Relaxed structures: Ta7Rh6

In Ta7Rh6, every Ta atom was replaced by Ti, Zr, Mo or Hf. Each began in the structure of Ta7Rh6, and the atoms and the lattice relaxed within its symmetry.

Ta7Rh6 (R-3m), relaxed in PBEsol (VASP):
{"group": "R-3m", "cell": {"a": 5.175, "c": 26.571}, "sites": [["Rh", "18h", 0.0049, 0.5024, 0.4122], ["Ta", "3a", 0, 0, 0], ["Ta", "6c", 0, 0, 0.1667], ["Ta", "6c", 0, 0, 0.3471], ["Ta", "6c", 0, 0, 0.4513]]}

Ti7Rh6 (R-3m), relaxed in PBEsol (VASP):
{"group": "R-3m", "cell": {"a": 5.21, "c": 24.93}, "sites": [["Rh", "18h", 0.0038, 0.5019, 0.4119], ["Ti", "3a", 0, 0, 0], ["Ti", "6c", 0, 0, 0.1674], ["Ti", "6c", 0, 0, 0.346], ["Ti", "6c", 0, 0, 0.4503]]}

Zr7Rh6 (R-3m), relaxed in PBEsol (VASP):
{"group": "R-3m", "cell": {"a": 5.426, "c": 26.865}, "sites": [["Rh", "18h", 0.0034, 0.5017, 0.4121], ["Zr", "3a", 0, 0, 0], ["Zr", "6c", 0, 0, 0.168], ["Zr", "6c", 0, 0, 0.3422], ["Zr", "6c", 0, 0, 0.4476]]}

Mo7Rh6 (R-3m), relaxed in PBEsol (VASP):
{"group": "R-3m", "cell": {"a": 5.025, "c": 26.325}, "sites": [["Mo", "3a", 0, 0, 0], ["Mo", "6c", 0, 0, 0.1633], ["Mo", "6c", 0, 0, 0.3514], ["Mo", "6c", 0, 0, 0.4534], ["Rh", "18h", 0.0046, 0.5023, 0.4125]]}

Hf7Rh6 (R-3m), relaxed in PBEsol (VASP):
{"group": "R-3m", "cell": {"a": 5.374, "c": 26.778}, "sites": [["Hf", "3a", 0, 0, 0], ["Hf", "6c", 0, 0, 0.1679], ["Hf", "6c", 0, 0, 0.3415], ["Hf", "6c", 0, 0, 0.4479], ["Rh", "18h", 0.0033, 0.5017, 0.4119]]}

Hf7Rh6 (R-3m), held on the lattice of Ta7Rh6, relaxed in r2SCAN (VASP):
{"group": "R-3m", "cell": {"a": 5.212, "c": 26.684}, "sites": [["Hf", "3a", 0, 0, 0], ["Hf", "6c", 0, 0, 0.1681], ["Hf", "6c", 0, 0, 0.3437], ["Hf", "6c", 0, 0, 0.4489], ["Rh", "18h", 0.0033, 0.5016, 0.4115]]}

Hf7Rh6 (R-3m), held on the lattice of Ta7Rh6, relaxed in PBEsol (VASP):
{"group": "R-3m", "cell": {"a": 5.175, "c": 26.571}, "sites": [["Hf", "3a", 0, 0, 0], ["Hf", "6c", 0, 0, 0.1681], ["Hf", "6c", 0, 0, 0.344], ["Hf", "6c", 0, 0, 0.449], ["Rh", "18h", 0.0033, 0.5017, 0.4117]]}
